Relaxed structures: amorphous Ga14Ge14Se72

A learned potential made each cell by melting and quenching, and DFT then relaxed it at 0 K.

A cell of the glass, with its volume free (Ga14Ge14Se72), relaxed in r2SCAN+rVV10:
100
Lattice="14.2869 0 0 0 14.2869 0 0 0 14.2869" pbc="T T T"
Se 13.478 0.57 0.226
Se 2.321 10.591 0.172
Se 7.419 0.885 0.447
Se 5.282 3.305 0.753
Se 10.515 12.826 0.848
Ge 8.115 12.903 0.775
Ga 11.498 8.254 0.861
Se 13.275 9.82 0.966
Se 3.098 14.03 0.977
Ga 3.201 2.14 1.081
Se 5.292 8.225 1.239
Ge 0.185 7.786 1.363
Se 9.231 8.778 1.371
Ge 3.34 9.381 1.957
Se 4.722 5.165 2.105
Se 12.594 6.432 2.118
Se 10.804 1.913 2.47
Se 6.911 11.841 2.477
Ge 7.483 1.515 2.742
Se 1.833 2.882 2.871
Se 7.866 3.875 2.997
Se 1.767 7.987 3.124
Se 13.368 13.931 3.466
Se 9.405 0.384 3.63
Se 5.412 0.75 3.674
Se 4.018 10.872 3.747
Se 10.116 3.741 3.774
Ge 3.69 3.913 3.844
Ge 12.572 8.192 4.144
Se 10.691 11.103 4.288
Se 0.559 12.332 4.269
Ga 8.282 11.396 4.427
Se 13.186 3.324 4.491
Se 7.4 9.089 4.801
Se 4.954 2.432 5.236
Se 2.179 13.642 5.332
Ga 13.29 1.073 5.422
Se 3.014 5.66 5.357
Se 14.235 6.631 5.565
Se 10.827 7.016 5.603
Se 3.426 9.55 5.609
Se 7.898 13.079 6.069
Ga 5.538 8.626 6.304
Se 5.574 12.734 6.288
Se 13.406 4.596 6.427
Ga 8.935 8.282 6.487
Se 11.245 0.588 6.631
Se 5.788 6.227 6.571
Ge 11.24 11.035 6.604
Se 13.379 9.962 6.749
Se 0.932 0.67 6.809
Se 2.629 4.139 7.148
Ga 12.568 7.778 7.132
Se 7.962 6.346 7.532
Se 12.085 12.998 7.719
Se 9.717 9.93 8.034
Se 4.397 0.736 8.254
Se 2.389 7.858 8.267
Ga 5.686 11.673 8.417
Se 9.195 1.811 8.554
Se 6.112 9.279 8.65
Ge 3.128 5.565 9.036
Se 12.749 6.678 9.207
Se 12.986 3.032 9.392
Se 2.802 2.073 9.465
Se 3.456 11.626 9.514
Se 7.382 12.808 9.633
Se 5.336 5.172 9.737
Ga 3.922 9.246 9.714
Ge 6.138 0.462 9.879
Ge 0.565 7.432 9.933
Ge 10.707 2.905 9.992
Se 7.455 2.417 10.12
Se 9.867 5.086 10.382
Se 13.729 1.092 10.493
Se 1.514 5.393 10.78
Se 0.335 9.421 11.152
Ga 3.772 2.423 11.623
Se 9.587 14.04 11.738
Se 3.893 8.023 11.776
Ga 3.762 12.612 11.772
Se 5.019 4.443 11.971
Se 1.399 12.954 11.975
Se 5.107 0.384 12.066
Se 7.409 8.092 12.088
Se 10.428 1.938 12.274
Ga 12.892 1.879 12.599
Ge 10.861 5.253 12.568
Se 11.158 7.681 12.686
Se 10.926 12.506 12.812
Ga 1.852 8.777 12.902
Se 12.943 4.289 13.045
Se 7.52 11.764 13.037
Se 1.92 2.534 13.188
Ga 5.543 8.969 13.295
Se 5.18 11.412 13.53
Ge 1.384 0.212 13.738
Ge 8.93 7.47 13.735
Se 1.203 6.698 13.871
Se 9.11 5.111 14.17

A cell of the glass, with its volume free (Ga14Ge14Se72), relaxed in r2SCAN+rVV10:
100
Lattice="14.2687 0 0 0 14.2687 0 0 0 14.2687" pbc="T T T"
Se 10.967 10.796 0.526
Se 13.062 0.069 0.646
Se 2.694 6.494 0.762
Se 9.046 13.914 0.803
Ga 10.939 1.212 0.884
Se 13.506 3.767 0.905
Se 6.592 7.375 0.968
Ga 12.83 6.076 1.088
Ge 9.732 3.969 1.328
Se 7.37 4.215 1.33
Se 10.418 6.339 1.293
Se 5.153 9.214 1.517
Se 3.37 12.34 1.723
Se 2.809 2.404 1.804
Ge 9.95 12.144 2.177
Se 13.635 7.859 2.471
Ga 0.719 3.162 2.726
Ga 3.376 0.2 2.789
Ga 1.69 7.152 2.78
Se 10.552 2.458 2.933
Ge 13.2 13.784 2.908
Se 8.061 11.023 3.08
Se 5.557 1.133 3.469
Ge 7.005 4.913 3.578
Se 4.694 5.23 3.659
Ga 10.237 6.881 3.795
Se 4.891 8.793 3.813
Se 0.427 12.186 3.763
Se 11.185 13.115 3.945
Ga 4.036 2.965 3.96
Se 1.219 5.124 4.138
Se 7.848 7.085 4.06
Se 2.583 8.897 4.193
Se 14.035 1.421 4.28
Se 10.946 9.122 4.333
Ga 13.458 6.425 4.542
Ge 1.711 14.072 4.559
Se 11.507 5.182 4.822
Se 7.927 3.371 5.182
Ge 7.853 11.919 5.305
Ga 6.185 0.073 5.568
Se 8.556 14.133 5.564
Se 5.52 12.07 5.754
Se 2.606 2.899 5.864
Se 14.245 7.935 6.2
Ge 12.068 8.796 6.413
Se 5.348 6.821 6.465
Se 10.799 2.346 6.734
Se 9.037 10.364 6.702
Se 2.322 13.366 6.726
Se 6.346 3.619 6.928
Se 11.53 0.21 7.318
Ga 3.337 1.199 7.282
Se 12.587 10.909 7.404
Se 6.15 8.988 7.489
Se 5.781 1.336 7.626
Se 3.495 6.33 7.693
Se 10.557 7.425 7.679
Se 13.646 0.873 8.149
Se 14.186 4.552 8.134
Se 2.63 9.766 8.639
Se 10.631 3.214 8.909
Se 8.922 11.181 8.933
Ge 12.965 2.866 9.315
Se 4.674 5.15 9.398
Se 4.897 9.223 9.35
Ge 11.287 10.926 9.381
Se 2.275 1.645 9.477
Se 13.992 6.282 9.694
Ge 11.741 7.137 9.685
Se 5.267 13.179 10.007
Se 1.924 11.47 10.051
Ga 3.231 3.619 10.504
Se 6.887 2.593 10.567
Se 12.546 12.475 10.717
Se 11.928 9.175 10.896
Ga 3.775 0.468 11.05
Se 8.472 0.841 11.085
Se 10.473 5.819 11.256
Se 2.419 7.869 11.465
Se 13.079 2.651 11.661
Se 9.02 7.628 11.724
Ge 6.926 13.373 11.682
Se 7.192 6.083 11.795
Se 11.006 13.861 11.808
Se 4.987 2.489 11.97
Ge 2.319 10.18 12.067
Se 8.06 11.34 12.098
Se 2.37 4.42 12.556
Se 2.256 13.892 12.684
Ga 0.045 4.334 12.761
Se 4.531 10.676 12.808
Se 13.426 6.665 13.051
Se 5.529 7.004 13.133
Ga 9.876 12.35 13.318
Ge 1.311 7.713 13.548
Se 10.248 2.936 13.577
Ge 4.022 12.781 13.795
Se 6.007 14.045 13.797
Se 0.829 10.006 13.948

A cell of the glass, with its volume free (Ga14Ge14Se72), relaxed in r2SCAN+rVV10:
100
Lattice="14.1565 0 0 0 14.1565 0 0 0 14.1565" pbc="T T T"
Se 11.756 1.978 0.182
Se 10.714 8.832 0.28
Se 1.039 1.173 0.354
Se 10.729 5.156 0.743
Se 4.443 7.759 0.724
Se 8.746 13.69 0.661
Se 0.737 9.405 0.823
Se 12.911 5.904 1.018
Ga 5.411 10.009 0.955
Se 12.779 12.166 1.066
Se 3.93 4.203 1.326
Se 9.425 7.177 1.266
Ga 4.999 2.12 1.539
Ga 10.705 12.978 1.764
Se 3.714 11.471 1.988
Se 7.469 9.564 2.052
Se 1.86 10.289 2.649
Se 7.079 2.18 2.687
Se 3.363 7.408 2.943
Se 6.906 5.846 3.056
Se 10.05 10.772 3.076
Ge 4.622 5.366 3.245
Se 3.8 0.788 3.304
Se 0.983 3.442 3.305
Se 0.381 13.703 3.509
Se 6.646 12.503 3.577
Se 11.934 3.847 3.771
Ga 6.933 8.073 3.911
Ge 6.122 0.583 4.107
Se 10.649 14.139 4.099
Se 12.581 6.01 4.355
Se 12.032 10.616 4.411
Ga 8.85 12.358 4.499
Se 9.622 3.844 4.583
Ga 2.751 2.571 4.666
Ge 12.648 12.881 4.698
Ga 0.643 5.094 4.911
Se 9.169 8.044 5.177
Se 4.103 4.437 5.374
Se 0.194 8.401 5.387
Se 3.214 12.189 5.382
Se 5.528 9.102 5.525
Se 2.084 6.885 5.58
Ge 1.36 13.728 5.706
Se 12.714 2.662 6.201
Se 6.867 1.101 6.267
Se 7.252 4.8 6.449
Ga 7.599 9.422 6.619
Se 2.157 1.504 6.734
Ge 10.441 3.487 6.784
Se 8.631 11.685 6.819
Se 13.533 12.998 6.885
Ge 8.736 6.538 7.036
Se 13.965 4.328 7.122
Ga 6.618 13.083 7.232
Se 4.286 12.457 7.427
Ge 14.129 8.902 7.72
Se 10.749 5.567 7.878
Se 9.58 1.69 7.982
Se 1.997 10.106 8.107
Se 12.076 9.938 8.317
Se 7.915 8.093 8.606
Ga 6.346 4.437 8.653
Se 5.139 2.386 8.86
Se 4.934 6.4 9.05
Se 14.032 7.088 9.278
Se 2.839 5.383 9.384
Se 1.229 11.808 9.5
Se 6 10.701 9.58
Se 6.695 12.949 9.683
Ga 9.878 2.692 10.15
Ge 12.457 8.566 10.243
Ge 3.718 3.42 10.418
Se 8.074 4.395 10.485
Se 11.989 3.647 10.598
Se 1.986 1.79 10.768
Se 10.701 7.182 10.974
Se 9.308 0.746 11.427
Se 2.787 8.898 11.425
Se 13.023 13.835 11.395
Se 9.314 10.983 11.504
Ge 1.195 10.619 11.551
Ge 7.024 10.309 11.764
Ga 12.66 1.916 12.051
Se 13.14 9.851 12.126
Ge 6.813 3.162 12.16
Se 4.803 4.398 12.32
Ge 9.588 8.781 12.332
Se 6.323 0.797 12.354
Se 7.33 8.046 12.435
Se 0.902 2.658 12.712
Se 13.653 5.976 12.916
Se 5.636 11.48 13.238
Se 1.824 12.105 13.24
Ga 13.931 13.423 13.538
Ga 2.381 8.17 13.639
Se 4.399 0.884 13.698
Ge 9.568 1.447 13.674
Se 1.662 5.867 13.712
Se 8.199 3.45 14.065

A cell of the glass, with its volume free (Ga14Ge14Se72), relaxed in r2SCAN+rVV10:
100
Lattice="14.3031 0 0 0 14.3031 0 0 0 14.3031" pbc="T T T"
Se 6.595 4.776 0.075
Ge 11.523 5.812 0.181
Ge 9.942 8.379 0.307
Se 12.747 2.596 0.537
Se 13.223 11.031 0.61
Se 6.538 12.621 0.668
Se 1.96 7.733 0.752
Se 13.974 13.256 0.878
Se 13.48 4.784 1.023
Se 5.643 6.651 1.133
Se 10.563 13.558 1.106
Ge 3.369 5.878 1.196
Se 4.29 1.521 1.348
Ga 8.314 14.238 1.333
Se 9.431 10.319 1.563
Se 9.903 6.516 1.785
Se 2.992 9.464 1.994
Se 7.525 9.23 2.422
Ge 12.235 2.045 2.812
Ga 5.102 0.318 3.226
Se 2.687 4.786 3.205
Se 13.506 8.592 3.222
Se 11.368 14.151 3.248
Se 4.703 12.221 3.409
Se 10.663 3.647 3.504
Se 6.84 3.99 3.522
Se 0.184 2.244 3.618
Ga 1.364 9.582 3.713
Se 7.575 14.203 3.739
Se 0.182 11.953 3.942
Ge 4.596 3.73 4.209
Se 1.729 13.717 4.489
Se 5.237 7.166 4.619
Ga 8.146 8.99 4.728
Se 4.167 1.597 5.094
Se 9.816 10.594 5.189
Ga 7.206 5.573 5.272
Se 12.814 8.04 5.387
Se 3.514 12.544 5.415
Ga 10.298 2.485 5.535
Se 9.153 6.902 5.592
Se 8.134 1.336 5.725
Se 5.901 9.059 5.799
Ge 13.839 2.492 5.871
Se 2.126 9.091 5.879
Se 13.482 11.694 6.044
Se 12.058 0.979 6.2
Se 4.283 5.288 6.22
Se 13.515 4.794 6.251
Ge 14.27 9.522 6.623
Se 6.762 12.206 6.622
Se 1.414 1.879 7.248
Ge 8.858 11.16 7.235
Se 9.666 3.833 7.395
Se 6.254 4.9 7.391
Ga 11.823 4.638 7.893
Ga 8.549 0.138 8.04
Se 10.294 12.843 8.041
Ga 9.151 7.406 8.086
Se 11.583 7.061 8.387
Se 6.412 13.512 8.541
Se 3.7 8.666 8.821
Se 8.403 9.512 8.855
Se 13.984 9.465 8.916
Ge 0.219 1.792 9.256
Se 13.006 14.269 9.345
Se 3.375 4.722 9.533
Se 2.362 12.378 9.592
Ga 1.916 10.04 9.655
Se 8.243 5.964 9.821
Se 9.148 1.708 9.986
Se 12.869 3.534 9.972
Ge 11.525 1.505 10.419
Ge 3.402 6.986 10.388
Se 5.171 3.687 10.649
Se 2.037 1.675 10.786
Se 11.802 7.54 10.756
Ga 3.899 12.232 11.407
Ge 9.729 6.585 11.53
Se 1.245 7.082 11.468
Se 5.569 10.545 11.452
Se 14.025 11.875 11.486
Se 5.357 14.258 11.713
Se 9.055 12.408 11.942
Se 5.062 7.222 12.006
Se 1.38 9.355 12.011
Ga 9.128 0.426 12.19
Ga 6.788 12.275 12.432
Se 11.458 0.842 12.623
Se 10.405 4.61 12.746
Ge 4.95 4.964 12.659
Se 0.928 1.295 12.785
Se 8.479 8.2 12.771
Se 12.164 11.332 12.848
Ge 0.922 13.228 13.161
Se 2.839 11.98 13.568
Se 2.894 4.392 13.713
Se 12.165 7.984 13.677
Se 7.813 1.647 13.897
Ga 5.617 0.417 14.075

A cell of the glass, with its volume free (Ga14Ge14Se72), relaxed in r2SCAN+rVV10:
100
Lattice="14.5025 0 0 0 14.5025 0 0 0 14.5025" pbc="T T T"
Se 13.282 10.74 0.294
Se 7.705 6.139 0.637
Ga 7.838 0.736 0.744
Ge 5.081 3.225 0.871
Se 13.037 2.92 1.004
Se 1.603 8.013 0.952
Se 7.917 8.487 1.159
Ga 13.674 0.523 1.317
Ga 3.012 6.073 1.418
Ge 12.463 8.868 1.378
Se 3.722 1.393 1.484
Se 11.79 13.593 1.581
Se 9.227 2.686 1.7
Ga 5.496 9.105 1.677
Se 14.185 7.021 1.885
Se 1.627 4.299 2.167
Ga 5.612 12.947 2.251
Ge 6.609 5.861 2.741
Se 7.32 14.445 2.884
Se 11.336 5.595 2.999
Se 4.646 7.231 3.005
Se 5.859 3.681 3.108
Ge 12.143 3.358 3.194
Se 6.403 10.743 3.157
Se 3.473 12.891 3.278
Se 11.155 9.164 3.385
Se 14.425 11.263 3.442
Se 0.058 0.502 3.571
Ge 12.96 13.291 3.571
Se 10.37 1.905 3.662
Se 14.476 7.456 4.243
Se 8.305 6.657 4.283
Ga 1.965 3.921 4.427
Ga 4.381 11.108 4.608
Ge 12.58 10.487 4.793
Se 3.01 1.843 4.884
Ge 12.769 5.903 4.876
Se 13.652 3.624 5.036
Se 2.855 9.295 5.028
Se 7.553 8.577 5.448
Se 11.601 12.596 5.386
Ga 1.076 10.676 5.626
Se 2.511 5.633 5.95
Se 6.116 4.781 6.587
Se 5.604 11.447 6.639
Se 13.675 9.614 6.698
Se 1.773 12.786 6.687
Se 11.595 6.487 6.799
Se 3.208 2.014 7.213
Ge 3.89 4.262 7.287
Se 9.679 1.272 7.74
Se 9.678 3.597 7.741
Se 7.707 8.075 7.706
Ga 3.722 11.855 7.973
Se 5.378 8.009 8.235
Ge 7.368 3.865 8.397
Ga 13.295 5.777 8.36
Se 0.704 7.263 8.471
Se 14.037 3.509 8.649
Se 0.229 12.642 8.57
Se 6.394 1.732 8.822
Se 11.49 13.316 9.217
Se 4.447 13.704 9.245
Se 2.739 10.219 9.525
Se 3.605 4.68 9.61
Se 0.678 0.098 9.73
Se 9.898 0.797 10.043
Ge 5.322 6.231 9.985
Se 7.467 5.319 10.302
Ge 4.827 9.429 10.267
Se 12.667 2.704 10.384
Se 12.24 6.503 10.529
Se 7.526 1.056 10.738
Ge 0.116 7.223 10.732
Ge 2.768 13.99 10.797
Se 6.35 11.056 10.912
Se 12.306 12.287 11.046
Se 10.913 10.418 11.393
Se 1.229 5.343 11.678
Se 4.688 7.597 11.806
Ge 12.391 4.521 11.907
Se 3.578 1.316 12.028
Se 0.187 9.132 12.008
Se 2.239 12.011 12.097
Se 10.291 4.356 12.931
Ga 12.479 9.408 12.923
Se 11.128 0.476 13.202
Ga 5.946 10.76 13.289
Se 14.204 4.988 13.401
Se 8.942 14.074 13.416
Se 8.093 9.675 13.657
Se 0.406 0.398 13.778
Ga 3.906 0.091 14.02
Se 6.844 2.556 13.959
Se 4.173 5.021 14.121
Se 11.317 7.701 14.199
Se 1.903 13.109 14.227
Se 5.86 13.084 14.255
Ga 10.867 2.542 14.38
Se 4.109 9.715 14.391

A cell of the glass, with its volume free (Ga14Ge14Se72), relaxed in r2SCAN+rVV10:
100
Lattice="14.2871 0 0 0 14.2871 0 0 0 14.2871" pbc="T T T"
Se 10.369 8.096 0.119
Se 7.447 9.974 0.132
Se 1.586 12.839 0.104
Se 0.544 4.12 0.432
Ga 4.68 4.671 0.475
Se 7.109 4.847 0.45
Ga 12.593 3.071 0.77
Se 3.47 6.772 0.794
Ge 12.861 10.486 1.006
Ge 11.124 6.106 1.147
Ge 14.199 14.078 1.121
Se 7.931 2.754 1.168
Se 4.094 10.455 1.177
Se 6.66 13.439 1.584
Se 4.062 2.812 1.872
Se 10.809 9.573 1.863
Ga 1.813 11.238 1.873
Se 12.444 12.676 1.891
Se 0.375 9.359 1.994
Ga 1.659 3.053 2.27
Se 13.095 6.293 2.394
Ga 4.294 8.314 2.452
Ge 5.241 11.914 2.667
Se 11.69 2.402 2.913
Ge 9.51 3.349 2.909
Se 0.474 1.09 3
Se 9.545 5.782 3.1
Se 6.62 8.117 3.057
Se 5.167 4.694 3.58
Se 3.704 13.436 3.793
Se 1.244 4.592 4.056
Se 1.924 11.967 4.14
Se 2.738 8.256 4.231
Ga 11.683 6.341 4.32
Se 5.998 10.747 4.624
Se 8.325 2.548 4.84
Se 9.203 11.878 4.8
Se 6.269 6.668 4.905
Ge 3.312 4.285 5.054
Se 11.53 8.506 5.346
Se 11.315 12.779 5.275
Se 3.874 2.045 5.617
Se 5.312 12.748 5.82
Se 12.601 4.718 5.947
Ge 4.181 7.571 5.911
Se 13.704 8.14 6.109
Se 1.82 1.149 6.3
Se 8.588 4.283 6.349
Se 10.989 0.441 6.522
Ge 8.815 10.791 6.94
Se 3.257 5.673 6.968
Se 13.397 6.29 7.509
Se 8.018 8.566 7.508
Se 4.665 9.193 7.506
Se 10.391 3.714 7.808
Se 6.8 11.911 7.883
Se 2.346 11.876 8.137
Se 10.624 11.361 8.33
Se 9.896 7.364 8.384
Se 7.673 14.04 8.383
Ge 10.04 13.655 8.465
Ge 2.226 0.986 8.646
Se 6.19 5.687 8.757
Se 3.362 3.019 9.136
Se 14.211 0.571 9.209
Se 3.672 13.495 9.201
Ga 5.07 7.669 9.385
Se 13.904 9.578 9.633
Ga 8.277 5.902 9.783
Se 2.625 7.325 9.885
Se 9.48 3.798 9.983
Ga 1.131 11.398 10.148
Se 10.674 0.217 10.577
Se 6.139 2.108 10.556
Ga 10.247 8.078 10.789
Se 0.262 3.971 10.996
Se 5.655 9.394 10.976
Se 14.198 13.339 10.97
Se 12.18 6.818 11.28
Se 9.637 10.274 11.289
Ge 3.974 2.628 11.395
Ga 1.826 5.659 11.531
Ge 13.55 8.662 11.75
Se 6.898 12.851 11.809
Ga 2.767 8.679 11.948
Se 2.652 10.993 11.939
Ge 8.729 0.061 11.998
Se 8.479 6.798 12.034
Ga 7.737 9.155 12.127
Se 7.753 2.264 12.286
Se 4.112 4.844 12.285
Se 2.758 1.142 12.712
Ga 0.798 2.55 12.838
Se 12.843 10.629 12.921
Se 0.925 7.475 13.077
Se 4.713 7.97 13.141
Se 13.143 1.123 13.611
Se 11.04 4.417 13.833
Ge 7.643 12.259 14.02
Se 9.701 13.495 13.996
